Relaxed structures: C2/m Ni3Sn4(100) on R-3m NaRhO2(0001)

3 cells of Ni3Sn4(100) on 8 of NaRhO2(0001), with [001] along [1-100]; the film is strained by +3.6% and +2.6% in the plane and −2.6% along its normal. The learned potential PET-MAD placed the film on the substrate, for up to three pairs of terminations. DFT then relaxed up to 6 Å on each side of the interface, with the rest of the substrate held and the rest of the film rigid, and the same atoms of each slab alone.

The interface (32 Na, 18 Ni, 64 O, 32 Rh and 24 Sn atoms), relaxed in r2SCAN+rVV10:
170
Lattice="-4.6662 -2.694 0 6.2216 -10.7762 0 0 0 44.8" pbc="T T F"
Na 1.53 -9.896 6.879
Na -0.025 -7.202 6.879
Na -1.58 -4.508 6.879
Na -3.136 -1.814 6.879
O 0.01 -10.771 8.216
O 3.1 -10.783 8.163
O -1.545 -8.077 8.216
O 1.544 -8.089 8.163
O -3.101 -5.383 8.216
O -0.011 -5.395 8.163
O -4.656 -2.689 8.216
O -1.567 -2.701 8.163
Rh 1.549 -11.677 9.237
Rh -0.007 -8.983 9.237
Rh 3.119 -8.974 9.189
Rh -1.562 -6.289 9.237
Rh 1.564 -6.28 9.189
Rh -3.118 -3.595 9.237
Rh 0.008 -3.586 9.189
Rh -1.547 -0.892 9.189
O 4.651 -9.886 10.244
O 3.095 -7.192 10.244
O 1.54 -4.498 10.244
O -0.015 -1.804 10.244
O 1.57 -9.869 10.258
O 0.014 -7.175 10.258
O -1.541 -4.481 10.258
O -3.097 -1.787 10.258
Na 0.002 -10.776 11.727
Na 3.113 -10.778 11.733
Na -1.553 -8.082 11.727
Na 1.558 -8.084 11.733
Na -3.109 -5.388 11.727
Na 0.002 -5.39 11.733
Na -4.664 -2.694 11.727
Na -1.553 -2.696 11.733
O 1.555 -11.674 13.218
O 0 -8.98 13.218
O 3.111 -8.98 13.218
O -1.555 -6.286 13.218
O 1.555 -6.286 13.218
O -3.111 -3.592 13.218
O 0 -3.592 13.218
O -1.555 -0.898 13.218
Rh 1.555 -9.878 14.246
Rh 4.666 -9.878 14.246
Rh 0 -7.184 14.246
Rh 3.111 -7.184 14.246
Rh -1.555 -4.49 14.246
Rh 1.555 -4.49 14.246
Rh -3.111 -1.796 14.246
Rh 0 -1.796 14.246
O 3.111 -10.776 15.275
O 1.555 -8.082 15.275
O 4.666 -8.082 15.275
O 0 -5.388 15.275
O 3.111 -5.388 15.275
O -1.555 -2.694 15.275
O 1.555 -2.694 15.275
O 0 0 15.275
Na 1.555 -11.674 16.773
Na 0 -8.98 16.773
Na 3.111 -8.98 16.773
Na -1.555 -6.286 16.773
Na 1.555 -6.286 16.773
Na -3.111 -3.592 16.773
Na 0 -3.592 16.773
Na -1.555 -0.898 16.773
O 1.555 -9.878 18.27
O 4.666 -9.878 18.27
O 0 -7.184 18.27
O 3.111 -7.184 18.27
O -1.555 -4.49 18.27
O 1.555 -4.49 18.27
O -3.111 -1.796 18.27
O 0 -1.796 18.27
Rh 3.111 -10.776 19.299
Rh 1.555 -8.082 19.299
Rh 4.666 -8.082 19.299
Rh 0 -5.388 19.299
Rh 3.111 -5.388 19.299
Rh -1.555 -2.694 19.299
Rh 1.555 -2.694 19.299
Rh 0 0 19.299
O 1.555 -11.674 20.327
O 0 -8.98 20.327
O 3.111 -8.98 20.327
O -1.555 -6.286 20.327
O 1.555 -6.286 20.327
O -3.111 -3.592 20.327
O 0 -3.592 20.327
O -1.555 -0.898 20.327
Na 1.542 -9.885 21.821
Na 4.662 -9.879 21.824
Na 0.002 -7.179 21.823
Na 3.107 -7.188 21.825
Na -1.559 -4.493 21.831
Na 1.55 -4.487 21.821
Na -3.105 -1.796 21.821
Na 0.001 -1.802 21.82
O 3.081 -10.745 23.337
O -1.548 -8.06 23.314
O 1.565 -8.123 23.339
O -0.007 -5.384 23.322
O -4.643 -2.698 23.31
O -1.554 -2.701 23.319
O 1.533 -2.708 23.34
O 4.634 -8.099 23.36
Rh 1.544 -11.688 24.348
Rh 1.552 -6.276 24.326
Rh -1.548 -0.905 24.322
Rh -0.019 -8.983 24.352
Rh 3.096 -8.989 24.404
Rh -1.566 -6.286 24.366
Rh -3.116 -3.601 24.363
Rh 0.003 -3.59 24.367
O 1.517 -9.902 25.336
O 0.002 -7.176 25.32
O 1.568 -4.492 25.299
O -3.102 -1.798 25.315
O 0.005 -1.782 25.296
O 4.686 -9.937 25.437
O 3.068 -7.136 25.441
O -1.597 -4.512 25.517
Na 0.325 -5.48 26.731
Na -1.47 -2.359 26.728
Na 2.684 -11.002 26.787
Na 1.178 -8.331 26.779
Ni 5.166 -10.137 27.276
Ni 3.144 -6.599 27.276
Ni -2.04 -4.76 27.45
Sn -1.93 -7.068 28.381
Sn -3.984 -3.507 28.381
Sn 0.084 -10.719 28.479
Sn -0.304 -3.757 29.305
Sn 3.98 -10.902 29.481
Sn 1.874 -7.249 29.48
Ni -0.429 -8.593 29.945
Ni 1.666 -12.224 29.951
Ni -2.583 -5.073 30.008
Ni 3.897 -8.515 30.844
Ni 1.77 -4.933 30.765
Ni -0.285 -1.373 30.765
Sn 1.561 -9.863 31.216
Sn -0.546 -6.248 31.213
Sn -2.582 -2.721 31.213
Sn 5.217 -10.174 32.377
Sn 3.122 -6.542 32.377
Sn 1.039 -2.982 32.381
Ni 2.918 -9.081 33.203
Ni 0.844 -5.489 33.203
Ni -1.23 -1.897 33.203
Sn 2.737 -11.578 34.038
Sn 0.663 -7.986 34.038
Sn -1.411 -4.394 34.038
Sn 4.231 -8.325 35.23
Sn 2.157 -4.733 35.23
Sn 0.083 -1.141 35.23
Ni 1.934 -9.646 35.613
Ni -0.14 -6.054 35.613
Ni -2.214 -2.462 35.613
Ni 1.593 -12.242 36.331
Ni -0.481 -8.65 36.331
Ni -2.555 -5.058 36.331
Sn 3.937 -10.886 37.087
Sn 1.863 -7.294 37.087
Sn -0.211 -3.702 37.087
Sn 0.962 -10.209 37.992
Sn -1.112 -6.617 37.992
Sn -3.186 -3.025 37.992

The strained slab of C2/m Ni3Sn4(100) alone (18 Ni and 24 Sn atoms), relaxed in r2SCAN+rVV10:
42
Lattice="-4.6662 -2.694 0 6.2216 -10.7762 0 0 0 24" pbc="T T F"
Ni 2.262 -11.853 6.902
Ni 0.189 -8.263 6.902
Ni -1.886 -4.672 6.903
Sn 0.129 -10.691 7.447
Sn -1.944 -7.1 7.447
Sn -4.016 -3.505 7.447
Sn 3.923 -10.894 8.433
Sn 1.849 -7.302 8.434
Sn -0.224 -3.709 8.432
Ni 1.538 -12.271 9.226
Ni -0.535 -8.679 9.226
Ni -2.61 -5.087 9.226
Ni 3.798 -8.571 9.799
Ni 1.724 -4.979 9.798
Ni -0.35 -1.387 9.798
Sn 1.524 -9.884 10.298
Sn -0.55 -6.292 10.297
Sn -2.623 -2.7 10.298
Sn 5.121 -10.201 11.476
Sn 3.047 -6.609 11.476
Sn 0.973 -3.017 11.476
Ni 2.873 -9.103 12.28
Ni 0.799 -5.511 12.28
Ni -1.275 -1.919 12.28
Sn 2.691 -11.6 13.115
Sn 0.618 -8.008 13.115
Sn -1.456 -4.416 13.115
Sn 4.185 -8.347 14.307
Sn 2.111 -4.755 14.307
Sn 0.037 -1.163 14.307
Ni 1.889 -9.668 14.69
Ni -0.185 -6.076 14.69
Ni -2.259 -2.484 14.69
Ni 1.547 -12.264 15.407
Ni -0.527 -8.672 15.407
Ni -2.6 -5.08 15.407
Sn 3.891 -10.908 16.164
Sn 1.817 -7.316 16.164
Sn -0.256 -3.724 16.164
Sn 0.916 -10.231 17.069
Sn -1.157 -6.639 17.069
Sn -3.231 -3.047 17.069

The interface (32 Na, 18 Ni, 64 O, 32 Rh and 24 Sn atoms), relaxed in r2SCAN+rVV10:
170
Lattice="-4.6662 -2.694 0 6.2216 -10.7762 0 0 0 44.8" pbc="T T F"
Na 1.53 -9.896 6.578
Na -0.025 -7.202 6.578
Na -1.58 -4.508 6.578
Na -3.136 -1.814 6.578
O 0.01 -10.771 7.915
O 3.1 -10.783 7.862
O -1.545 -8.077 7.915
O 1.544 -8.089 7.862
O -3.101 -5.383 7.915
O -0.011 -5.395 7.862
O -4.656 -2.689 7.915
O -1.567 -2.701 7.862
Rh 1.549 -11.677 8.936
Rh -0.007 -8.983 8.936
Rh 3.119 -8.974 8.888
Rh -1.562 -6.289 8.936
Rh 1.564 -6.28 8.888
Rh -3.118 -3.595 8.936
Rh 0.008 -3.586 8.888
Rh -1.547 -0.892 8.888
O 4.651 -9.886 9.943
O 3.095 -7.192 9.943
O 1.54 -4.498 9.943
O -0.015 -1.804 9.943
O 1.57 -9.869 9.957
O 0.014 -7.175 9.957
O -1.541 -4.481 9.957
O -3.097 -1.787 9.957
Na 0.002 -10.776 11.426
Na 3.113 -10.778 11.432
Na -1.553 -8.082 11.426
Na 1.558 -8.084 11.432
Na -3.109 -5.388 11.426
Na 0.002 -5.39 11.432
Na -4.664 -2.694 11.426
Na -1.553 -2.696 11.432
O 1.555 -11.674 12.917
O 0 -8.98 12.917
O 3.111 -8.98 12.917
O -1.555 -6.286 12.917
O 1.555 -6.286 12.917
O -3.111 -3.592 12.917
O 0 -3.592 12.917
O -1.555 -0.898 12.917
Rh 1.555 -9.878 13.945
Rh 4.666 -9.878 13.945
Rh 0 -7.184 13.945
Rh 3.111 -7.184 13.945
Rh -1.555 -4.49 13.945
Rh 1.555 -4.49 13.945
Rh -3.111 -1.796 13.945
Rh 0 -1.796 13.945
O 3.111 -10.776 14.974
O 1.555 -8.082 14.974
O 4.666 -8.082 14.974
O 0 -5.388 14.974
O 3.111 -5.388 14.974
O -1.555 -2.694 14.974
O 1.555 -2.694 14.974
O 0 0 14.974
Na 1.555 -11.674 16.471
Na 0 -8.98 16.471
Na 3.111 -8.98 16.471
Na -1.555 -6.286 16.471
Na 1.555 -6.286 16.471
Na -3.111 -3.592 16.471
Na 0 -3.592 16.471
Na -1.555 -0.898 16.471
O 1.555 -9.878 17.969
O 4.666 -9.878 17.969
O 0 -7.184 17.969
O 3.111 -7.184 17.969
O -1.555 -4.49 17.969
O 1.555 -4.49 17.969
O -3.111 -1.796 17.969
O 0 -1.796 17.969
Rh 3.111 -10.776 18.997
Rh 1.555 -8.082 18.997
Rh 4.666 -8.082 18.997
Rh 0 -5.388 18.997
Rh 3.111 -5.388 18.997
Rh -1.555 -2.694 18.997
Rh 1.555 -2.694 18.997
Rh 0 0 18.997
O 1.555 -11.674 20.026
O 0 -8.98 20.026
O 3.111 -8.98 20.026
O -1.555 -6.286 20.026
O 1.555 -6.286 20.026
O -3.111 -3.592 20.026
O 0 -3.592 20.026
O -1.555 -0.898 20.026
Na 1.561 -9.881 21.522
Na 4.669 -9.885 21.529
Na 0.001 -7.179 21.521
Na 3.116 -7.182 21.52
Na -1.56 -4.488 21.534
Na 1.552 -4.484 21.528
Na -3.113 -1.802 21.535
Na -0.006 -1.799 21.538
O 0.016 -10.78 23.018
O 3.107 -10.788 23.028
O -1.549 -8.067 23.016
O 1.56 -8.08 23.003
O -3.114 -5.376 23.048
O -0.011 -5.385 23.025
O -4.66 -2.702 23.051
O -1.575 -2.705 23.052
Rh 0.001 -8.98 24.033
Rh 3.123 -8.977 24.03
Rh 1.564 -6.277 24.027
Rh 1.551 -11.682 24.066
Rh -1.564 -6.285 24.061
Rh -3.125 -3.6 24.095
Rh -0.002 -3.589 24.062
Rh -1.555 -0.901 24.066
O 1.559 -9.87 25.023
O 4.661 -9.882 25.029
O 0.009 -7.184 25.019
O 3.121 -7.178 25
O 1.551 -4.491 25.025
O 3.109 -12.566 25.073
O -1.55 -4.495 25.069
O -0.02 -1.807 25.053
Na 1.559 -8.073 26.353
Na 0.03 -5.464 26.448
Na 3.055 -10.713 26.463
Na -1.599 -2.726 26.556
Sn 1.34 -13.079 28.143
Sn -0.735 -9.463 28.193
Sn -2.832 -5.85 28.15
Ni 3.523 -11.824 29
Ni 1.447 -8.204 29.049
Ni -0.654 -4.586 29.005
Ni 1.155 -10.781 29.5
Ni -0.933 -7.164 29.498
Ni -3.003 -3.583 29.515
Sn 3.517 -9.426 29.766
Sn 1.421 -5.798 29.76
Sn -0.636 -2.215 29.807
Sn 2.346 -12.47 31.163
Sn 0.266 -8.882 31.174
Sn -1.801 -5.287 31.164
Ni 4.763 -8.684 31.898
Ni 2.685 -5.087 31.896
Ni 0.617 -1.494 31.913
Sn 4.558 -11.191 32.674
Sn 2.484 -7.6 32.666
Sn 0.412 -4.01 32.673
Sn 1.488 -10.573 33.863
Sn -0.586 -6.981 33.863
Sn -2.659 -3.389 33.863
Ni 3.798 -9.235 34.368
Ni 1.724 -5.643 34.368
Ni -0.35 -2.051 34.368
Ni 3.518 -11.795 35.08
Ni 1.444 -8.202 35.08
Ni -0.63 -4.61 35.08
Sn 5.813 -10.47 35.601
Sn 3.739 -6.878 35.601
Sn 1.665 -3.286 35.601
Sn 2.823 -9.801 36.831
Sn 0.749 -6.209 36.831
Sn -1.325 -2.617 36.831
Ni 2.559 -12.347 37.42
Ni 0.485 -8.755 37.42
Ni -1.589 -5.163 37.42
Sn 0.469 -11.158 38.26
Sn -1.604 -7.566 38.26
Sn -3.678 -3.974 38.26

The strained slab of C2/m Ni3Sn4(100) alone (18 Ni and 24 Sn atoms), relaxed in r2SCAN+rVV10:
42
Lattice="-4.6662 -2.694 0 6.2216 -10.7762 0 0 0 24" pbc="T T F"
Sn 1.324 -13.061 7.015
Sn -0.75 -9.469 7.015
Sn -2.824 -5.877 7.015
Ni 3.503 -11.804 7.766
Ni 1.429 -8.212 7.766
Ni -0.645 -4.619 7.766
Ni 1.135 -10.775 8.334
Ni -0.939 -7.183 8.333
Ni -3.013 -3.591 8.334
Sn 3.485 -9.419 8.555
Sn 1.411 -5.827 8.554
Sn -0.663 -2.235 8.555
Sn 2.362 -12.461 9.959
Sn 0.288 -8.869 9.958
Sn -1.786 -5.277 9.958
Ni 4.757 -8.682 10.681
Ni 2.683 -5.09 10.681
Ni 0.61 -1.498 10.681
Sn 4.561 -11.189 11.463
Sn 2.487 -7.597 11.463
Sn 0.413 -4.005 11.463
Sn 1.484 -10.573 12.649
Sn -0.59 -6.981 12.649
Sn -2.664 -3.389 12.649
Ni 3.793 -9.235 13.154
Ni 1.719 -5.643 13.154
Ni -0.355 -2.051 13.154
Ni 3.513 -11.794 13.866
Ni 1.44 -8.202 13.866
Ni -0.634 -4.61 13.866
Sn 5.808 -10.47 14.387
Sn 3.734 -6.878 14.387
Sn 1.661 -3.286 14.387
Sn 2.818 -9.801 15.617
Sn 0.744 -6.209 15.617
Sn -1.33 -2.617 15.617
Ni 2.554 -12.347 16.206
Ni 0.48 -8.755 16.206
Ni -1.594 -5.162 16.206
Sn 0.465 -11.158 17.046
Sn -1.609 -7.566 17.046
Sn -3.683 -3.974 17.046

The interface (32 Na, 18 Ni, 64 O, 32 Rh and 24 Sn atoms), relaxed in r2SCAN+rVV10:
170
Lattice="-4.6662 -2.694 0 6.2216 -10.7762 0 0 0 44.8" pbc="T T F"
Na 1.53 -9.896 6.705
Na -0.025 -7.202 6.705
Na -1.58 -4.508 6.705
Na -3.136 -1.814 6.705
O 0.01 -10.771 8.042
O 3.1 -10.783 7.989
O -1.545 -8.077 8.042
O 1.544 -8.089 7.989
O -3.101 -5.383 8.042
O -0.011 -5.395 7.989
O -4.656 -2.689 8.042
O -1.567 -2.701 7.989
Rh 3.119 -8.974 9.015
Rh 1.564 -6.28 9.015
Rh 0.008 -3.586 9.015
Rh -1.547 -0.892 9.015
Rh 1.549 -11.677 9.063
Rh -0.007 -8.983 9.063
Rh -1.562 -6.289 9.063
Rh -3.118 -3.595 9.063
O 1.57 -9.869 10.084
O 4.651 -9.886 10.07
O 0.014 -7.175 10.084
O 3.095 -7.192 10.07
O -1.541 -4.481 10.084
O 1.54 -4.498 10.07
O -3.097 -1.787 10.084
O -0.015 -1.804 10.07
Na 0.002 -10.776 11.553
Na 3.113 -10.778 11.559
Na -1.553 -8.082 11.553
Na 1.558 -8.084 11.559
Na -3.109 -5.388 11.553
Na 0.002 -5.39 11.559
Na -4.664 -2.694 11.553
Na -1.553 -2.696 11.559
O 1.555 -11.674 13.044
O 0 -8.98 13.044
O 3.111 -8.98 13.044
O -1.555 -6.286 13.044
O 1.555 -6.286 13.044
O -3.111 -3.592 13.044
O 0 -3.592 13.044
O -1.555 -0.898 13.044
Rh 1.555 -9.878 14.072
Rh 4.666 -9.878 14.072
Rh 0 -7.184 14.072
Rh 3.111 -7.184 14.072
Rh -1.555 -4.49 14.072
Rh 1.555 -4.49 14.072
Rh -3.111 -1.796 14.072
Rh 0 -1.796 14.072
O 3.111 -10.776 15.101
O 1.555 -8.082 15.101
O 4.666 -8.082 15.101
O 0 -5.388 15.101
O 3.111 -5.388 15.101
O -1.555 -2.694 15.101
O 1.555 -2.694 15.101
O 0 0 15.101
Na 1.555 -11.674 16.598
Na 0 -8.98 16.598
Na 3.111 -8.98 16.598
Na -1.555 -6.286 16.598
Na 1.555 -6.286 16.598
Na -3.111 -3.592 16.598
Na 0 -3.592 16.598
Na -1.555 -0.898 16.598
O 1.555 -9.878 18.096
O 4.666 -9.878 18.096
O 0 -7.184 18.096
O 3.111 -7.184 18.096
O -1.555 -4.49 18.096
O 1.555 -4.49 18.096
O -3.111 -1.796 18.096
O 0 -1.796 18.096
Rh 3.111 -10.776 19.124
Rh 1.555 -8.082 19.124
Rh 4.666 -8.082 19.124
Rh 0 -5.388 19.124
Rh 3.111 -5.388 19.124
Rh -1.555 -2.694 19.124
Rh 1.555 -2.694 19.124
Rh 0 0 19.124
O 1.555 -11.674 20.153
O 0 -8.98 20.153
O 3.111 -8.98 20.153
O -1.555 -6.286 20.153
O 1.555 -6.286 20.153
O -3.111 -3.592 20.153
O 0 -3.592 20.153
O -1.555 -0.898 20.153
Na 1.557 -9.878 21.651
Na 4.669 -9.879 21.652
Na 0 -7.184 21.653
Na 3.112 -7.182 21.652
Na -1.558 -4.492 21.654
Na 1.552 -4.491 21.654
Na -3.11 -1.797 21.652
Na 0 -1.799 21.654
O 3.111 -10.772 23.148
O 1.56 -8.087 23.147
O -0.013 -5.4 23.148
O -1.569 -2.697 23.147
O 0.003 -10.774 23.153
O -1.555 -8.07 23.155
O -3.105 -5.388 23.158
O -4.656 -2.7 23.155
Rh 1.552 -11.681 24.176
Rh -0.008 -8.979 24.178
Rh 3.12 -8.974 24.18
Rh -1.566 -6.289 24.197
Rh 1.556 -6.279 24.172
Rh -3.116 -3.602 24.192
Rh 0 -3.594 24.167
Rh -1.546 -0.901 24.174
O 1.551 -9.881 25.148
O 4.682 -9.889 25.183
O 0.002 -7.185 25.177
O 3.106 -7.162 25.177
O -1.556 -4.49 25.198
O 1.54 -4.483 25.158
O -3.109 -1.797 25.169
O 0.006 -1.817 25.16
Na 3.019 -10.785 26.497
Na 1.531 -8.162 26.511
Na 0.04 -5.415 26.599
Na -1.573 -2.636 26.584
Sn 5.54 -9.858 28.021
Sn 3.467 -6.237 28.009
Sn 1.442 -2.639 27.964
Ni 0.889 -10.139 28.897
Ni -1.192 -6.552 28.946
Ni -3.268 -2.954 28.934
Sn 3.239 -11.18 29.549
Sn 1.164 -7.578 29.54
Sn -0.899 -3.987 29.51
Sn 4.14 -8.258 30.741
Sn 2.049 -4.67 30.758
Sn -0.014 -1.09 30.754
Ni 1.854 -9.58 31.207
Ni -0.223 -5.989 31.215
Ni -2.295 -2.399 31.212
Ni 4.194 -10.622 31.995
Ni 2.12 -7.036 31.995
Ni 0.035 -3.446 31.995
Sn 1.895 -11.951 32.449
Sn -0.179 -8.36 32.448
Sn -2.254 -4.768 32.445
Sn 2.897 -8.979 33.651
Sn 0.823 -5.387 33.651
Sn -1.251 -1.795 33.651
Ni 5.166 -10.062 34.425
Ni 3.093 -6.47 34.425
Ni 1.019 -2.878 34.425
Sn 0.685 -10.255 35.177
Sn -1.389 -6.663 35.177
Sn -3.463 -3.071 35.177
Sn 3.911 -10.795 36.565
Sn 1.837 -7.203 36.565
Sn -0.236 -3.611 36.565
Ni 1.546 -12.154 36.789
Ni -0.528 -8.562 36.789
Ni -2.602 -4.97 36.789
Ni 1.847 -9.589 37.366
Ni -0.227 -5.997 37.366
Ni -2.301 -2.405 37.366
Sn 4.318 -8.158 38.159
Sn 2.244 -4.566 38.159
Sn 0.17 -0.974 38.159

The strained slab of C2/m Ni3Sn4(100) alone (18 Ni and 24 Sn atoms), relaxed in r2SCAN+rVV10:
42
Lattice="-4.6662 -2.694 0 6.2216 -10.7762 0 0 0 24" pbc="T T F"
Sn 5.488 -9.878 7.007
Sn 3.414 -6.286 7.007
Sn 1.34 -2.694 7.007
Ni 0.86 -10.155 7.809
Ni -1.214 -6.563 7.809
Ni -3.288 -2.971 7.809
Sn 3.229 -11.182 8.388
Sn 1.155 -7.59 8.388
Sn -0.919 -3.998 8.388
Sn 4.127 -8.269 9.65
Sn 2.053 -4.677 9.65
Sn -0.02 -1.085 9.65
Ni 1.85 -9.584 10.082
Ni -0.224 -5.992 10.082
Ni -2.298 -2.4 10.082
Ni 4.18 -10.633 10.878
Ni 2.106 -7.041 10.878
Ni 0.032 -3.449 10.878
Sn 1.895 -11.952 11.334
Sn -0.178 -8.36 11.334
Sn -2.252 -4.768 11.334
Sn 2.89 -8.984 12.535
Sn 0.816 -5.392 12.535
Sn -1.257 -1.8 12.535
Ni 5.16 -10.067 13.309
Ni 3.086 -6.475 13.309
Ni 1.012 -2.883 13.309
Sn 0.678 -10.26 14.061
Sn -1.396 -6.668 14.061
Sn -3.469 -3.075 14.061
Sn 3.905 -10.8 15.45
Sn 1.831 -7.208 15.45
Sn -0.243 -3.616 15.45
Ni 1.54 -12.159 15.673
Ni -0.534 -8.567 15.673
Ni -2.608 -4.975 15.673
Ni 1.84 -9.594 16.25
Ni -0.233 -6.002 16.25
Ni -2.307 -2.409 16.25
Sn 4.312 -8.163 17.044
Sn 2.238 -4.571 17.044
Sn 0.164 -0.979 17.044
